Relaxed structures from a DFT study of Si on P's site at the intrinsic stacking fault on (111) in GaP (F-43m)

They can include metastable forms, forms that only their symmetry keeps from distorting, and reference structures, such as a clean host or a free molecule. Many lattices were held, and may come from another functional. Learned potentials proposed many of the starting structures, and made any amorphous part.

A periodic cell with the fault and a point defect at one site (96 Ga, 95 P and 1 Si atoms, charge -1), relaxed in r2SCAN:
192
Lattice="11.5961 -6.695 0 0 13.3901 0 0 0 25.2799" pbc="T T T"
P 9.662 -3.349 2.348
P 3.864 0 2.348
P 1.932 3.346 2.348
P 5.801 3.349 2.347
P 9.663 3.346 2.348
P -0.001 6.689 2.347
P 7.73 6.695 2.348
P 1.931 10.041 2.348
P 5.793 10.044 2.347
P 7.73 -0.001 2.352
P 3.864 6.694 2.352
P -0.001 13.389 2.35
Ga 7.725 -4.461 3.136
Ga 1.933 -1.117 3.143
Ga 5.796 -1.115 3.145
Ga 9.662 -1.118 3.145
Ga -0.001 2.232 3.143
Ga 3.869 2.234 3.136
Ga 7.732 2.232 3.145
Ga 1.932 5.577 3.145
Ga 5.799 5.58 3.145
Ga 9.662 5.578 3.143
Ga -0.001 8.921 3.136
Ga 3.863 8.927 3.145
P 7.723 -4.459 5.495
P 1.931 -1.116 5.503
P 5.796 -1.115 5.509
P 9.664 -1.119 5.508
P 0 2.23 5.503
P 3.873 2.236 5.495
P 7.733 2.232 5.508
P 1.933 5.576 5.508
P 5.801 5.58 5.508
P 9.664 5.579 5.503
P 0 8.917 5.494
P 3.863 8.928 5.509
Ga 9.653 -5.574 6.291
Ga 3.861 -2.229 6.305
Ga 7.728 -2.233 6.3
Ga 1.943 1.121 6.291
Ga 5.799 1.118 6.3
Ga 9.666 1.113 6.3
Ga 0 4.458 6.305
Ga 3.868 4.462 6.3
Ga 7.735 4.465 6.305
Ga 1.931 7.808 6.3
Ga 5.797 7.813 6.3
Ga 0 11.146 6.291
P 9.664 -5.579 8.636
P 1.934 1.116 8.636
P 0.001 11.158 8.636
P 3.86 -2.228 8.667
P 7.731 -2.234 8.662
P 5.799 1.117 8.662
P 9.667 1.115 8.662
P 0.002 4.456 8.667
P 3.868 4.462 8.662
P 7.738 4.467 8.667
P 1.932 7.81 8.662
P 5.8 7.812 8.662
Ga 9.662 -3.36 9.463
Ga 5.794 -3.345 9.46
Ga 0.002 0 9.468
Ga 3.858 0.009 9.463
Ga 7.732 0 9.454
Ga 1.938 3.335 9.463
Ga 5.805 3.35 9.459
Ga 9.678 3.35 9.463
Ga 0.002 6.689 9.46
Ga 3.867 6.695 9.454
Ga 7.741 6.704 9.463
Ga 1.922 10.045 9.463
P 5.794 -3.344 11.836
P 9.645 -3.34 11.839
Si 0.002 0 11.83
P 3.884 0.013 11.839
P 7.733 0 11.829
P 9.668 3.326 11.839
P 1.955 3.356 11.839
P 5.806 3.351 11.836
P 0.002 6.688 11.836
P 3.867 6.695 11.829
P 7.715 6.708 11.839
P 1.932 10.021 11.839
Ga 9.678 -5.587 12.622
Ga 3.854 -2.225 12.615
Ga 7.728 -2.224 12.62
Ga 1.922 1.108 12.622
Ga 5.809 1.116 12.62
Ga 9.66 1.107 12.62
Ga 0.002 4.449 12.615
Ga 3.872 4.471 12.62
Ga 7.745 4.47 12.615
Ga 1.939 7.803 12.62
Ga 5.79 7.811 12.621
Ga 0.001 11.173 12.622
P 9.653 -5.572 15.015
P 3.862 -2.228 15.003
P 7.731 -2.23 15.004
P 1.948 1.124 15.015
P 5.803 1.117 15.004
P 9.666 1.113 15.004
P 0.002 4.457 15.003
P 3.87 4.465 15.004
P 7.739 4.467 15.002
P 1.935 7.808 15.005
P 5.798 7.813 15.005
P 0.002 11.143 15.015
Ga 9.662 -3.351 15.797
Ga 5.794 -3.344 15.787
Ga 0.002 0 15.773
Ga 3.867 0.005 15.797
Ga 7.733 0 15.792
Ga 1.938 3.344 15.796
Ga 9.67 3.347 15.797
Ga 5.806 3.351 15.787
Ga 0.002 6.689 15.787
Ga 3.868 6.695 15.792
Ga 7.735 6.7 15.797
Ga 1.93 10.041 15.797
P 5.799 -3.348 18.161
P 9.664 -3.344 18.167
P 0.001 0 18.153
P 3.87 -0.002 18.167
P 7.731 0 18.163
P 5.798 3.347 18.16
P 9.66 3.346 18.167
P 1.933 3.352 18.167
P 0 6.695 18.16
P 3.866 6.695 18.163
P 7.728 6.693 18.167
P 1.937 10.04 18.167
Ga 7.732 -4.464 18.947
Ga 1.931 -1.114 18.946
Ga 0.001 2.229 18.945
Ga 3.865 2.231 18.947
Ga 9.667 5.581 18.946
Ga 0 8.927 18.947
Ga 5.8 -1.117 18.951
Ga 9.664 -1.114 18.951
Ga 7.729 2.231 18.951
Ga 1.933 5.581 18.951
Ga 5.797 5.578 18.951
Ga 3.868 8.926 18.951
P 7.73 -4.464 21.318
P 1.932 -1.116 21.317
P 5.799 -1.117 21.32
P 9.663 -1.115 21.32
P 0 2.231 21.316
P 3.865 2.231 21.318
P 7.729 2.231 21.32
P 1.932 5.58 21.32
P 5.796 5.578 21.32
P 9.663 5.579 21.317
P -0.001 8.926 21.318
P 3.866 8.925 21.32
Ga 9.663 -5.58 22.106
Ga 3.864 -2.232 22.105
Ga 7.731 -2.232 22.108
Ga 1.932 1.115 22.106
Ga 5.797 1.115 22.108
Ga 9.662 1.116 22.108
Ga -0.001 4.462 22.105
Ga 3.864 4.463 22.108
Ga 7.731 4.464 22.105
Ga 1.932 7.811 22.108
Ga 5.798 7.81 22.108
Ga 0 11.158 22.106
P 7.729 -2.232 24.475
P 11.595 -2.234 24.472
P 1.931 1.115 24.474
P 5.797 1.115 24.475
P 9.662 1.115 24.475
P 3.864 4.463 24.475
P 7.731 4.463 24.472
P 11.595 4.462 24.474
P 1.931 7.81 24.475
P 5.796 7.81 24.475
P 9.662 7.81 24.474
P 3.863 11.158 24.472
Ga 9.662 -3.348 25.264
Ga 3.864 -0.001 25.264
Ga 7.729 -0.001 25.266
Ga 11.595 -0.003 25.263
Ga 1.931 3.347 25.264
Ga 5.799 3.348 25.263
Ga 9.662 3.347 25.264
Ga 3.864 6.694 25.266
Ga 7.73 6.694 25.264
Ga 11.595 6.694 25.266
Ga 1.932 10.042 25.264
Ga 5.795 10.043 25.263

A periodic cell with the fault and a point defect at one site (96 Ga, 95 P and 1 Si atoms, charge -1), relaxed in r2SCAN:
192
Lattice="11.5961 -6.695 0 0 13.3901 0 0 0 25.2799" pbc="T T T"
P 3.865 -0.001 2.35
P 7.73 0 2.349
P 9.664 3.347 2.348
P -0.001 6.694 2.349
P 3.865 6.694 2.349
P 7.73 6.695 2.348
P 5.797 10.042 2.349
P 9.663 -3.348 2.352
P -0.001 -0.001 2.35
P 1.932 3.347 2.35
P 5.797 3.347 2.352
P 1.932 10.043 2.352
Ga 7.729 -4.464 3.14
Ga 1.933 -1.116 3.142
Ga 5.798 -1.116 3.141
Ga 9.662 -1.116 3.14
Ga 0 2.231 3.142
Ga 3.864 2.231 3.142
Ga 7.732 2.232 3.14
Ga 1.932 5.579 3.141
Ga 5.799 5.58 3.14
Ga 9.663 5.579 3.14
Ga -0.001 8.925 3.14
Ga 3.865 8.925 3.14
P 7.728 -4.462 5.504
P 1.932 -1.115 5.506
P 5.797 -1.116 5.506
P 9.661 -1.115 5.504
P 0 2.231 5.506
P 3.865 2.231 5.505
P 7.732 2.233 5.504
P 1.932 5.579 5.506
P 5.8 5.58 5.504
P 9.663 5.579 5.506
P -0.001 8.924 5.504
P 3.865 8.924 5.504
Ga 9.661 -5.577 6.295
Ga 7.73 -2.232 6.3
Ga 11.593 -2.231 6.295
Ga 1.933 1.116 6.303
Ga 5.8 1.117 6.295
Ga 9.663 1.116 6.3
Ga 3.868 4.464 6.295
Ga 7.731 4.463 6.3
Ga 1.932 7.81 6.3
Ga 5.798 7.81 6.3
Ga 0.001 11.155 6.295
Ga 3.864 11.155 6.295
P 9.659 -5.577 8.654
P 7.732 -2.232 8.663
P 11.593 -2.229 8.655
P 1.933 1.116 8.66
P 5.802 1.118 8.654
P 9.664 1.116 8.662
P 3.869 4.466 8.654
P 7.73 4.463 8.663
P 1.933 7.812 8.662
P 5.798 7.811 8.662
P 0 11.154 8.654
P 3.866 11.154 8.654
Ga 11.589 6.691 9.45
Ga 5.798 -3.347 9.461
Ga 9.666 -3.349 9.463
Ga 3.874 -0.004 9.451
Ga 7.731 0 9.461
Ga 5.796 3.346 9.463
Ga 9.664 3.348 9.461
Ga 1.933 3.357 9.451
Ga 0 6.695 9.461
Ga 3.865 6.695 9.46
Ga 7.731 6.695 9.461
Ga 1.933 10.045 9.463
P 9.669 -3.35 11.837
P 5.798 -3.346 11.834
P 0 0 11.807
P 3.866 0 11.808
P 7.731 0 11.833
P 1.933 3.348 11.808
P 5.793 3.345 11.837
P 9.664 3.348 11.833
P 0.001 6.695 11.833
P 3.865 6.695 11.833
P 7.732 6.695 11.833
P 1.933 10.049 11.837
Ga 3.868 -2.219 12.637
Ga 7.735 -2.234 12.631
Ga 1.933 1.116 12.645
Ga 5.789 1.107 12.636
Ga 9.664 1.116 12.63
Ga 0.013 4.46 12.636
Ga 3.853 4.46 12.636
Ga 7.727 4.462 12.631
Ga 11.594 4.476 12.636
Ga 1.933 7.816 12.63
Ga 5.798 7.811 12.63
Ga 9.673 7.802 12.636
P 3.886 -2.239 15.012
P 7.737 -2.234 15.007
Si 1.933 1.116 15.008
P 5.816 1.103 15.012
P 9.664 1.117 15.005
P 0.004 4.485 15.012
P 3.863 4.484 15.011
P 7.727 4.461 15.007
P 11.578 4.456 15.011
P 1.934 7.818 15.006
P 5.799 7.811 15.005
P 9.648 7.798 15.011
Ga 9.676 -3.354 15.781
Ga 0.014 0.008 15.792
Ga 3.853 0.008 15.791
Ga 7.74 -0.001 15.788
Ga 11.594 0.009 15.789
Ga 1.933 3.333 15.792
Ga 5.787 3.341 15.781
Ga 9.66 3.342 15.788
Ga 3.869 6.703 15.788
Ga 7.724 6.695 15.788
Ga 5.805 10.036 15.789
Ga 1.934 10.057 15.78
P 9.669 -3.35 18.156
P 5.803 -3.347 18.162
P 3.884 -0.01 18.172
P 7.733 -0.004 18.161
P 5.794 3.345 18.156
P 9.66 3.348 18.161
P 1.933 3.368 18.172
P 0.003 6.699 18.162
P 3.863 6.699 18.161
P 7.729 6.691 18.161
P 11.579 6.685 18.172
P 1.933 10.048 18.155
Ga 7.735 -4.465 18.942
Ga 1.934 -1.106 18.939
Ga 9.667 -1.118 18.942
Ga 0.01 2.227 18.939
Ga 3.857 2.227 18.939
Ga 7.728 2.23 18.941
Ga 5.795 5.578 18.942
Ga 0.001 8.931 18.942
Ga 3.865 8.931 18.942
Ga 5.801 -1.117 18.96
Ga 1.933 5.582 18.96
Ga 9.662 5.578 18.96
P 7.733 -4.465 21.316
P 1.933 -1.116 21.316
P 5.806 -1.121 21.33
P 9.666 -1.117 21.316
P 0 2.232 21.316
P 3.866 2.232 21.315
P 7.729 2.23 21.315
P 1.933 5.588 21.33
P 5.796 5.578 21.316
P 9.656 5.575 21.329
P 0 8.929 21.316
P 3.866 8.929 21.316
Ga 9.666 -5.58 22.104
Ga 3.865 -2.23 22.105
Ga 7.737 -2.235 22.109
Ga 1.934 1.116 22.102
Ga 5.797 1.115 22.104
Ga 9.664 1.116 22.1
Ga 0.002 4.462 22.105
Ga 3.864 4.462 22.104
Ga 7.726 4.46 22.109
Ga 1.933 7.818 22.109
Ga 5.798 7.811 22.1
Ga 0.001 11.16 22.104
P 9.663 -5.58 24.474
P 3.865 -2.232 24.475
P 7.734 -2.234 24.478
P 1.933 1.115 24.473
P 5.798 1.115 24.474
P 9.663 1.115 24.471
P 0 4.463 24.475
P 3.865 4.463 24.475
P 7.727 4.461 24.477
P 1.933 7.814 24.478
P 5.798 7.81 24.471
P 0 11.158 24.475
Ga 5.798 -3.348 25.262
Ga 9.666 -3.349 25.266
Ga 0 0 25.263
Ga 3.865 0 25.262
Ga 7.731 -0.001 25.261
Ga 1.933 3.347 25.262
Ga 5.796 3.346 25.266
Ga 9.663 3.347 25.261
Ga 0 6.695 25.262
Ga 3.865 6.695 25.261
Ga 7.731 6.694 25.261
Ga 1.933 10.045 25.266

A periodic cell with the fault and a point defect at one site (96 Ga, 95 P and 1 Si atoms, charge -1), relaxed in r2SCAN:
192
Lattice="11.5961 -6.695 0 0 13.3901 0 0 0 25.2799" pbc="T T T"
P 9.656 -3.343 2.338
P 0.001 0.001 2.349
P 3.864 0.001 2.348
P 1.933 3.347 2.348
P 5.805 3.352 2.339
P 1.933 10.034 2.338
P 5.796 -3.346 2.352
P 7.729 0.001 2.352
P 9.665 3.349 2.352
P 0 6.693 2.352
P 3.865 6.693 2.352
P 7.732 6.696 2.352
Ga 7.731 -4.461 3.144
Ga 11.586 -4.457 3.137
Ga 5.795 -1.114 3.148
Ga 9.661 -1.116 3.144
Ga 3.876 2.238 3.137
Ga 7.732 2.234 3.144
Ga 1.933 5.576 3.148
Ga 5.8 5.579 3.144
Ga 9.666 5.581 3.148
Ga 0.002 8.925 3.144
Ga 3.864 8.925 3.144
Ga 1.933 12.262 3.137
P 7.732 -4.463 5.506
P 11.595 -4.463 5.485
P 5.795 -1.114 5.511
P 9.664 -1.117 5.507
P 3.866 2.232 5.485
P 7.729 2.232 5.507
P 1.933 5.576 5.511
P 5.798 5.578 5.507
P 9.667 5.581 5.511
P 0.001 8.928 5.506
P 3.864 8.927 5.507
P 1.933 12.273 5.485
Ga 9.672 -5.573 6.304
Ga 7.729 -2.23 6.299
Ga 1.933 1.116 6.309
Ga 5.789 1.122 6.303
Ga 9.663 1.116 6.293
Ga -0.001 4.453 6.304
Ga 3.866 4.453 6.303
Ga 7.734 4.465 6.299
Ga 1.933 7.808 6.299
Ga 5.798 7.811 6.293
Ga 0.009 11.162 6.303
Ga 3.856 11.163 6.304
P 3.882 -2.241 8.668
P 7.735 -2.234 8.665
Si 1.932 1.116 8.66
P 5.814 1.106 8.668
P 9.663 1.116 8.658
P 0 4.483 8.668
P 3.865 4.483 8.668
P 7.727 4.461 8.665
P 11.579 4.454 8.668
P 1.933 7.816 8.665
P 5.798 7.811 8.658
P 9.646 7.802 8.668
Ga 9.673 -3.353 9.445
Ga 0.012 0.007 9.445
Ga 3.853 0.007 9.445
Ga 7.739 0.001 9.446
Ga 11.591 0.007 9.446
Ga 1.933 3.333 9.445
Ga 5.788 3.342 9.445
Ga 9.66 3.34 9.446
Ga 3.87 6.702 9.446
Ga 7.722 6.696 9.446
Ga 5.802 10.035 9.446
Ga 1.933 10.054 9.445
P 5.8 -3.349 11.831
P 9.668 -3.35 11.832
P 3.879 -0.007 11.84
P 7.733 -0.001 11.831
P 5.794 3.345 11.832
P 9.662 3.346 11.831
P 1.933 3.363 11.84
P 0 6.697 11.831
P 3.866 6.698 11.831
P 7.729 6.694 11.831
P 11.583 6.687 11.84
P 1.933 10.048 11.832
Ga 3.868 -2.228 12.629
Ga 7.735 -2.234 12.62
Ga 1.933 1.116 12.604
Ga 5.797 1.111 12.629
Ga 9.663 1.116 12.623
Ga 0.005 4.464 12.629
Ga 3.861 4.464 12.629
Ga 7.727 4.461 12.62
Ga 11.593 4.467 12.629
Ga 1.933 7.816 12.62
Ga 5.798 7.811 12.623
Ga 9.665 7.807 12.629
P 9.661 -5.577 15.011
P 7.731 -2.231 15.004
P 11.594 -2.23 15.011
P 1.933 1.116 14.996
P 5.801 1.118 15.011
P 9.664 1.116 15.006
P 3.869 4.465 15.011
P 7.732 4.464 15.005
P 1.933 7.81 15.005
P 5.798 7.811 15.006
P 0.001 11.155 15.011
P 3.865 11.155 15.011
Ga 5.799 -3.348 15.795
Ga 9.662 -3.346 15.798
Ga 0.003 0.002 15.79
Ga 3.863 0.002 15.79
Ga 7.732 0 15.795
Ga 1.933 3.344 15.79
Ga 5.801 3.349 15.798
Ga 9.664 3.347 15.796
Ga 0 6.696 15.795
Ga 3.866 6.696 15.795
Ga 7.731 6.695 15.795
Ga 1.933 10.04 15.798
P 5.799 -3.348 18.164
P 9.663 -3.347 18.166
P 0.001 0 18.16
P 3.865 0.001 18.16
P 7.732 0 18.164
P 1.933 3.347 18.16
P 5.799 3.348 18.166
P 9.663 3.347 18.164
P 0 6.696 18.164
P 3.866 6.696 18.164
P 7.73 6.695 18.164
P 1.933 10.042 18.166
Ga 5.797 -1.115 18.948
Ga 1.933 5.578 18.948
Ga 9.665 5.58 18.949
Ga 7.731 -4.464 18.953
Ga 1.933 -1.115 18.95
Ga 9.664 -1.115 18.953
Ga 0.001 2.232 18.95
Ga 3.865 2.231 18.95
Ga 7.731 2.231 18.953
Ga 5.798 5.58 18.953
Ga 0 8.927 18.953
Ga 3.866 8.927 18.953
P 7.731 -4.463 21.32
P 1.933 -1.115 21.318
P 5.797 -1.115 21.315
P 9.664 -1.115 21.32
P 0.001 2.232 21.318
P 3.865 2.232 21.318
P 7.732 2.232 21.32
P 1.933 5.578 21.315
P 5.799 5.58 21.32
P 9.665 5.58 21.316
P 0 8.926 21.32
P 3.866 8.927 21.32
Ga 9.664 -5.579 22.108
Ga 3.866 -2.231 22.108
Ga 7.729 -2.23 22.107
Ga 1.933 1.116 22.11
Ga 5.798 1.116 22.108
Ga 9.664 1.116 22.112
Ga 0.001 4.463 22.108
Ga 3.865 4.464 22.108
Ga 7.734 4.465 22.107
Ga 1.933 7.809 22.107
Ga 5.799 7.811 22.112
Ga 0 11.159 22.109
P 9.664 -5.578 24.473
P 3.865 -2.232 24.473
P 7.727 -2.229 24.471
P 1.933 1.116 24.474
P 5.798 1.117 24.472
P 9.664 1.116 24.477
P 0 4.463 24.473
P 3.866 4.463 24.472
P 7.735 4.466 24.471
P 1.933 7.806 24.471
P 5.799 7.811 24.477
P 0.001 11.158 24.473
Ga 5.797 -3.346 25.269
Ga 9.659 -3.344 25.26
Ga 0 0 25.269
Ga 3.866 0 25.268
Ga 7.73 0.001 25.268
Ga 1.933 3.348 25.267
Ga 9.666 3.349 25.268
Ga 5.803 3.351 25.26
Ga 0 6.694 25.269
Ga 3.866 6.694 25.268
Ga 7.733 6.696 25.268
Ga 1.933 10.038 25.26

A periodic cell with the fault and a point defect at one site (96 Ga, 95 P and 1 Si atoms, charge -1), relaxed in r2SCAN:
192
Lattice="11.5961 -6.695 0 0 13.3901 0 0 0 25.2799" pbc="T T T"
P 0.001 0 2.349
P 7.732 0 2.348
P 3.866 6.695 2.348
P 5.802 -3.35 2.355
P 9.664 -3.348 2.351
P 3.866 0 2.351
P 1.934 3.347 2.351
P 5.796 3.345 2.355
P 9.664 3.347 2.351
P 0.001 6.699 2.355
P 7.731 6.695 2.351
P 1.933 10.043 2.351
Ga 7.734 -4.465 3.143
Ga 1.933 -1.116 3.139
Ga 5.799 -1.116 3.138
Ga 9.664 -1.116 3.138
Ga 0.001 2.231 3.139
Ga 3.864 2.23 3.143
Ga 7.732 2.231 3.138
Ga 1.934 5.58 3.138
Ga 5.798 5.579 3.138
Ga 9.665 5.579 3.139
Ga 0.001 8.929 3.143
Ga 3.866 8.926 3.138
P 7.732 -4.464 5.509
P 1.934 -1.116 5.506
P 5.8 -1.115 5.505
P 9.664 -1.116 5.505
P 0.001 2.232 5.506
P 3.866 2.231 5.509
P 7.732 2.231 5.505
P 1.935 5.579 5.505
P 5.799 5.58 5.505
P 9.665 5.579 5.506
P 0.001 8.928 5.509
P 3.866 8.926 5.505
Ga 9.665 -5.579 6.299
Ga 3.867 -2.232 6.294
Ga 7.732 -2.231 6.297
Ga 1.933 1.116 6.299
Ga 5.8 1.116 6.297
Ga 9.664 1.115 6.297
Ga 0.001 4.464 6.294
Ga 3.867 4.464 6.297
Ga 7.732 4.463 6.294
Ga 1.934 7.81 6.297
Ga 5.799 7.811 6.297
Ga 0.001 11.159 6.299
P 9.664 -5.579 8.662
P 3.868 -2.232 8.657
P 7.731 -2.231 8.66
P 1.934 1.116 8.662
P 5.8 1.116 8.66
P 9.664 1.115 8.66
P 0.001 4.465 8.657
P 3.868 4.464 8.66
P 7.731 4.463 8.657
P 1.934 7.81 8.66
P 5.798 7.811 8.66
P 0.001 11.159 8.662
Ga 5.799 -3.347 9.46
Ga 9.665 -3.345 9.456
Ga 0.001 0 9.464
Ga 3.868 -0.001 9.456
Ga 7.732 0 9.46
Ga 1.934 3.35 9.456
Ga 5.8 3.348 9.46
Ga 9.663 3.347 9.455
Ga 0.001 6.695 9.46
Ga 3.867 6.695 9.46
Ga 7.73 6.694 9.456
Ga 1.936 10.042 9.456
P 5.799 -3.348 11.834
P 9.664 -3.343 11.826
P 0.001 0 11.834
P 3.87 -0.002 11.826
P 7.732 0 11.834
P 5.799 3.347 11.834
P 9.66 3.345 11.826
P 1.934 3.352 11.826
P 0.001 6.695 11.834
P 3.866 6.695 11.834
P 7.728 6.693 11.826
P 1.937 10.04 11.826
Ga 9.656 -5.575 12.626
Ga 3.865 -2.231 12.636
Ga 7.732 -2.232 12.635
Ga 1.941 1.12 12.626
Ga 5.798 1.115 12.635
Ga 9.664 1.116 12.635
Ga 0.001 4.462 12.635
Ga 3.865 4.463 12.635
Ga 7.732 4.464 12.636
Ga 1.934 7.812 12.635
Ga 5.799 7.81 12.635
Ga 0.001 11.149 12.626
P 9.664 -5.579 14.984
P 3.862 -2.23 15.008
P 7.732 -2.233 15.007
P 1.934 1.116 14.984
P 5.798 1.115 15.007
P 9.664 1.116 15.007
P 0 4.459 15.008
P 3.865 4.463 15.007
P 7.735 4.465 15.008
P 1.933 7.812 15.007
P 5.8 7.81 15.007
P 0 11.157 14.984
Ga 9.663 -3.359 15.805
Ga 5.796 -3.346 15.798
Ga 0.001 0 15.816
Ga 3.857 0.006 15.805
Ga 7.731 0 15.798
Ga 1.934 3.337 15.805
Ga 5.802 3.349 15.798
Ga 9.674 3.352 15.805
Ga 0.001 6.691 15.798
Ga 3.866 6.695 15.798
Ga 7.741 6.701 15.805
Ga 1.924 10.047 15.805
P 5.801 -3.35 18.164
P 9.664 -3.329 18.169
Si 0 -0.001 18.167
P 3.881 -0.011 18.169
P 7.731 -0.001 18.162
P 5.795 3.345 18.164
P 9.646 3.338 18.169
P 1.932 3.366 18.169
P 0 6.698 18.163
P 3.865 6.695 18.162
P 7.715 6.684 18.169
P 1.949 10.033 18.169
Ga 7.74 -4.469 18.938
Ga 1.92 -1.109 18.943
Ga 5.805 -1.116 18.943
Ga 9.66 -1.11 18.943
Ga 0 2.217 18.944
Ga 3.856 2.226 18.938
Ga 7.727 2.225 18.943
Ga 1.937 5.585 18.943
Ga 5.791 5.579 18.943
Ga 9.676 5.586 18.943
Ga 0 8.937 18.938
Ga 3.869 8.92 18.943
P 7.735 -4.466 21.314
P 1.95 -1.126 21.326
P 5.8 -1.12 21.317
P 9.665 -1.113 21.318
P 3.861 2.229 21.313
P 7.727 2.231 21.317
P 0 2.252 21.326
P 1.93 5.582 21.317
P 5.796 5.575 21.317
P 9.646 5.569 21.326
P 0 8.931 21.314
P 3.869 8.926 21.317
Ga 9.673 -5.585 22.095
Ga 3.867 -2.233 22.116
Ga 7.734 -2.234 22.099
Ga 1.924 1.11 22.095
Ga 5.795 1.113 22.099
Ga 9.663 1.119 22.099
Ga 0 4.465 22.116
Ga 3.862 4.461 22.099
Ga 7.729 4.462 22.116
Ga 1.933 7.814 22.099
Ga 5.801 7.808 22.099
Ga 0 11.168 22.095
P 9.664 -5.58 24.471
P 3.873 -2.237 24.486
P 7.733 -2.233 24.473
P 1.933 1.116 24.471
P 5.796 1.114 24.472
P 9.663 1.118 24.473
P 0 4.472 24.486
P 3.863 4.462 24.472
P 7.724 4.458 24.486
P 1.933 7.813 24.472
P 5.8 7.809 24.473
P 0 11.158 24.471
Ga 5.804 -3.351 25.266
Ga 9.665 -3.349 25.261
Ga 0.001 0 25.258
Ga 3.864 -0.001 25.26
Ga 7.731 0 25.257
Ga 1.931 3.346 25.261
Ga 5.793 3.344 25.266
Ga 9.664 3.349 25.261
Ga 0 6.701 25.266
Ga 3.866 6.695 25.257
Ga 7.733 6.694 25.261
Ga 1.933 10.044 25.261
